Relaxed structures: Fm-3m ZrO2(111) on P-3m1 MgI2(0001)

4 cells of ZrO2(111) on 3 of MgI2(0001), with [1-10] along [1-100]; the film is strained by +0.2% and +0.2% in the plane and +0.0% along its normal. The learned potential PET-MAD placed the film on the substrate, for up to three pairs of terminations. DFT then relaxed up to 6 Å on each side of the interface, with the rest of the substrate held and the rest of the film rigid, and the same atoms of each slab alone.

The interface (18 I, 9 Mg, 56 O and 28 Zr atoms), relaxed in r2SCAN+rVV10:
111
Lattice="0 7.1972 0 -6.233 -3.5986 0 0 0 53.76" pbc="T T F"
I -2.08 1.196 7.268
I -4.158 4.794 7.268
I -0.003 4.794 7.268
Mg -4.16 -0.006 8.921
Mg -2.083 3.593 8.921
Mg -0.005 7.192 8.921
I -4.16 2.395 10.582
I -0.005 2.395 10.582
I -2.083 5.993 10.582
I -4.155 -2.399 14.102
I -2.078 1.2 14.102
I 0 4.798 14.102
Mg -4.155 0 15.768
Mg 0 0 15.768
Mg -2.078 3.599 15.768
I -2.078 -1.2 17.434
I -4.155 2.399 17.434
I 0 2.399 17.434
I -6.227 1.193 20.94
I -2.086 1.189 20.936
I -4.16 4.778 20.93
Mg -4.167 -0.016 22.603
Mg -6.228 3.597 22.605
Mg -2.078 3.575 22.6
I -2.086 5.978 24.235
I -4.152 2.389 24.298
I 0.001 2.387 24.267
O -5.071 -2.822 27.417
O -5.055 0.589 27.363
O -1.804 2.467 27.398
O -1.886 -1.07 27.533
Zr -4.009 -1.085 28.195
Zr -0.848 0.719 28.182
Zr -0.823 4.272 28.21
Zr -3.957 2.508 28.251
O -3.007 0.774 28.939
O -5.949 2.453 28.918
O -2.954 4.222 28.896
O -6.049 -1.072 29.026
O -3.904 -1.122 30.329
O -0.877 0.637 30.303
O -0.9 4.357 30.348
O -3.966 2.527 30.433
Zr -6.047 -1.105 31.12
Zr -2.924 0.69 31.092
Zr -6.056 2.502 31.087
Zr -2.927 4.309 31.085
O -5.04 -2.864 31.823
O -5.02 0.666 31.799
O -1.85 2.482 31.812
O -1.891 -1.082 31.865
O -6.047 -1.098 33.301
O -2.931 0.702 33.301
O -6.047 2.501 33.301
O -2.931 4.3 33.301
Zr -5.008 0.702 34.035
Zr -1.892 2.501 34.035
Zr -5.008 4.3 34.035
Zr -1.892 6.099 34.035
O -3.97 -1.098 34.768
O -0.853 0.702 34.768
O -3.97 2.501 34.768
O -0.853 4.3 34.768
O -5.008 0.702 36.234
O -1.892 2.501 36.234
O -5.008 4.3 36.234
O -1.892 6.099 36.234
Zr -3.97 -1.098 36.967
Zr -0.853 0.702 36.967
Zr -3.97 2.501 36.967
Zr -0.853 4.3 36.967
O -6.047 -1.098 37.7
O -2.931 0.702 37.7
O -6.047 2.501 37.7
O -2.931 4.3 37.7
O -3.97 -1.098 39.167
O -0.853 0.702 39.167
O -3.97 2.501 39.167
O -0.853 4.3 39.167
Zr -6.047 -1.098 39.9
Zr -2.931 0.702 39.9
Zr -6.047 2.501 39.9
Zr -2.931 4.3 39.9
O -5.008 0.702 40.633
O -1.892 2.501 40.633
O -5.008 4.3 40.633
O -1.892 6.099 40.633
O -6.048 -1.099 42.101
O -2.931 0.701 42.101
O -6.048 2.5 42.101
O -2.931 4.299 42.101
Zr -5.014 0.701 42.828
Zr -1.898 2.501 42.828
Zr -5.014 4.3 42.828
Zr -1.898 6.099 42.828
O -3.97 -1.099 43.571
O -0.854 0.7 43.571
O -3.97 2.5 43.571
O -0.854 4.299 43.571
O -5.009 0.701 44.979
O -1.892 2.5 44.979
O -5.009 4.299 44.979
O -1.892 6.098 44.979
Zr -3.974 -1.105 45.715
Zr -0.857 0.694 45.715
Zr -3.974 2.493 45.715
Zr -0.857 4.292 45.715
O -6.046 -1.097 46.507
O -2.929 0.703 46.507
O -6.046 2.502 46.507
O -2.929 4.301 46.507

The strained slab of Fm-3m ZrO2(111) alone (56 O and 28 Zr atoms), relaxed in r2SCAN+rVV10:
84
Lattice="0 7.1972 0 -6.233 -3.5986 0 0 0 33.6" pbc="T T F"
O -4.935 0.642 7.246
O -1.922 -1.036 7.331
O -1.868 2.41 7.256
O -5.038 -2.857 7.358
Zr -0.864 0.72 8.048
Zr -3.975 -1.07 8.053
Zr -3.955 2.467 8.106
Zr -0.85 4.287 8.128
O -6.013 2.406 8.782
O -2.871 4.23 8.773
O -6.08 -1.024 8.851
O -2.962 0.745 8.88
O -3.954 -1.16 10.189
O -0.808 0.661 10.181
O -3.997 2.556 10.258
O -0.88 4.338 10.288
Zr -6.038 -1.113 10.977
Zr -2.923 0.691 10.987
Zr -6.047 2.508 10.961
Zr -2.936 4.303 10.96
O -5.026 -2.874 11.733
O -1.909 -1.062 11.718
O -4.982 0.674 11.677
O -1.879 2.461 11.681
O -6.048 -1.097 13.177
O -2.932 0.703 13.177
O -6.048 2.502 13.177
O -2.932 4.301 13.177
Zr -5.009 0.703 13.911
Zr -1.893 2.502 13.911
Zr -5.009 4.301 13.911
Zr -1.893 6.101 13.911
O -3.97 -1.097 14.644
O -0.854 0.703 14.644
O -3.97 2.502 14.644
O -0.854 4.301 14.644
O -5.009 0.703 16.11
O -1.893 2.502 16.11
O -5.009 4.301 16.11
O -1.893 6.101 16.11
Zr -3.97 -1.097 16.843
Zr -0.854 0.703 16.843
Zr -3.97 2.502 16.843
Zr -0.854 4.301 16.843
O -6.048 -1.097 17.576
O -2.932 0.703 17.576
O -6.048 2.502 17.576
O -2.932 4.301 17.576
O -3.97 -1.097 19.043
O -0.854 0.703 19.043
O -3.97 2.502 19.043
O -0.854 4.301 19.043
Zr -6.048 -1.097 19.776
Zr -2.932 0.703 19.776
Zr -6.048 2.502 19.776
Zr -2.932 4.301 19.776
O -5.009 0.703 20.509
O -1.893 2.502 20.509
O -5.009 4.301 20.509
O -1.893 6.101 20.509
O -6.048 -1.098 21.977
O -2.932 0.702 21.977
O -6.048 2.501 21.977
O -2.932 4.301 21.977
Zr -5.015 0.702 22.704
Zr -1.898 2.502 22.704
Zr -5.015 4.301 22.704
Zr -1.898 6.1 22.704
O -3.971 -1.098 23.447
O -0.854 0.701 23.447
O -3.971 2.501 23.447
O -0.854 4.3 23.447
O -5.009 0.702 24.855
O -1.893 2.501 24.855
O -5.009 4.3 24.855
O -1.893 6.1 24.855
Zr -3.974 -1.104 25.591
Zr -0.858 0.695 25.591
Zr -3.974 2.494 25.591
Zr -0.858 4.294 25.591
O -6.046 -1.095 26.383
O -2.93 0.704 26.383
O -6.046 2.503 26.383
O -2.93 4.303 26.383
